Relaxed structures from a DFT study of the aqueous cleavage of the Si-O bond of SiF3-OSi(OH)2F (a cluster model of SiO2) by OH⁻; 3 further explicit waters

They can include metastable forms and fragments. Learned potentials proposed many of the starting structures.

The reactants' complex (4 F, 9 H, 7 O and 2 Si atoms, charge -1, singlet), relaxed in B3LYP-D4 in a continuum of water:
22
pbc="F F F"
O 0.79 0.461 -2.099
Si 1.568 -0.398 -0.954
O 0.811 -1.617 -0.319
F 2.971 -0.805 -1.658
O 2.103 0.679 0.203
Si 1.946 1.732 1.355
F 1.795 1.066 2.787
F 0.68 2.676 1.169
F 3.206 2.69 1.444
O -1.45 -2.44 -1.459
O -0.722 -1.008 1.759
O -1.995 1.166 0.728
O -1.874 0.27 -1.89
H -0.21 0.435 -2.072
H -1.992 -2.822 -0.753
H -0.585 -2.188 -1.019
H -0.163 -0.883 2.54
H -0.098 -1.268 1.018
H -1.392 1.921 0.802
H -1.515 0.416 1.165
H -1.887 -0.71 -1.77
H -1.988 0.627 -0.976

The products' complex (4 F, 9 H, 7 O and 2 Si atoms, charge -1, singlet), relaxed in B3LYP-D4 in a continuum of water:
22
pbc="F F F"
O 0.263 0.533 -2.372
Si 0.198 -1.077 -2.206
O -0.946 -1.571 -1.166
F -0.257 -1.714 -3.618
O 1.674 -1.701 -1.955
Si -0.476 0.269 2.1
F 0.693 0.617 0.907
F 0.645 0.566 3.258
F -1.625 -0.08 3.309
O -0.591 -1.282 1.474
O 2.93 -0.755 0.217
O -1.574 2.03 -1.17
O -1.391 1.541 1.517
H -0.433 1.103 -1.934
H -0.797 -1.474 -0.189
H -1.215 -1.856 1.944
H 3.648 -0.134 0.018
H 2.203 -0.201 0.573
H -1.416 2.976 -1.309
H -1.501 1.896 -0.193
H -2.234 1.673 1.977
H 2.201 -1.361 -1.181

An intermediate (4 F, 9 H, 7 O and 2 Si atoms, charge -1, singlet), relaxed in B3LYP-D4 in a continuum of water:
22
pbc="F F F"
O 2.673 0.902 0.31
Si 1.167 1.407 0.622
O 0.564 2.269 -0.61
F 1.354 2.394 1.887
O 0.212 0.177 1.053
Si -1.357 -0.153 1.48
F -1.686 1.469 1.844
F -1.095 -1.829 1.157
F -1.652 -0.552 3.041
O -2.578 -0.108 0.336
O 2.781 -1.136 -1.39
O -2.025 2.074 -1.275
O 1.02 -2.861 -0.239
H -2.715 -0.941 -0.138
H -0.403 2.215 -0.851
H 0.267 -2.452 0.239
H 2.107 -1.768 -1.028
H 2.764 0.156 -0.35
H -2.343 1.284 -0.778
H -2.116 1.84 -2.211
H 0.617 -3.51 -0.835
H 2.445 -0.878 -2.262

An intermediate (4 F, 9 H, 7 O and 2 Si atoms, charge -1, singlet), relaxed in B3LYP-D4 in a continuum of water:
22
pbc="F F F"
O 0.787 -0.425 -1.74
Si 0.568 -1.594 -0.705
O 1.662 -1.675 0.525
F 0.719 -3.057 -1.389
O -0.939 -1.63 -0.052
Si -2.03 -0.946 0.939
F -1.657 -0.77 2.515
F -3.359 -0.293 0.265
F -2.856 -2.359 1.264
O -1.305 0.775 0.753
O -1.051 1.422 -1.735
O 1.211 0.932 1.521
O 2.257 1.609 -0.858
H 1.771 0.825 -1.255
H 1.694 -0.863 1.073
H -1.285 1.114 -0.21
H -1.811 1.169 -2.281
H -0.36 0.692 -1.862
H 1.471 1.434 2.308
H 1.691 1.334 0.746
H 3.198 1.401 -0.946
H -0.379 0.905 1.124

An intermediate (4 F, 9 H, 7 O and 2 Si atoms, charge -1, singlet), relaxed in B3LYP-D4 in a continuum of water:
22
pbc="F F F"
O -1.122 -2.281 0.889
Si -0.101 -2.153 -0.372
O -0.879 -2.375 -1.798
F 0.873 -3.43 -0.187
O 0.766 -0.816 -0.379
Si 0.872 0.63 -1.324
F 1.066 2.156 -2.063
F 0.298 -0.088 -2.771
F 2.47 0.258 -1.758
O 1.635 1.463 0.257
O -0.739 1.09 -0.811
O 0.571 0.866 2.577
O -1.814 0.26 1.426
H -1.518 -1.419 1.178
H -0.63 -1.697 -2.458
H 1.637 2.432 0.209
H -1.021 1.939 -1.177
H -1.493 0.652 0.555
H 0.955 0.053 2.939
H 1.226 1.213 1.149
H -2.698 0.619 1.594
H -0.355 0.627 2.323

An intermediate (4 F, 9 H, 7 O and 2 Si atoms, charge -1, singlet), relaxed in B3LYP-D4 in a continuum of water:
22
pbc="F F F"
O -0.047 -0.271 3.086
Si -0.125 0.964 2.031
O -1.44 1.918 2.227
F 1.068 1.993 2.379
O 0.112 0.418 0.524
Si -0.815 -1.035 -0.185
F -1.776 -2.334 -0.747
F -1.369 -0.032 -1.439
F -2.151 -0.509 0.799
O 0.551 -1.467 -1.204
O -0.195 -2.022 1.156
O 1.695 0.161 -2.839
O 1.231 1.893 -1.123
H -0.086 -1.12 2.548
H -2.268 1.509 1.927
H 1.175 -2.033 -0.73
H -0.731 -2.818 1.275
H 1.448 1.247 -1.94
H 1.238 -0.548 -2.267
H 1.158 0.246 -3.643
H 0.6 2.567 -1.431
H 0.727 1.275 -0.406
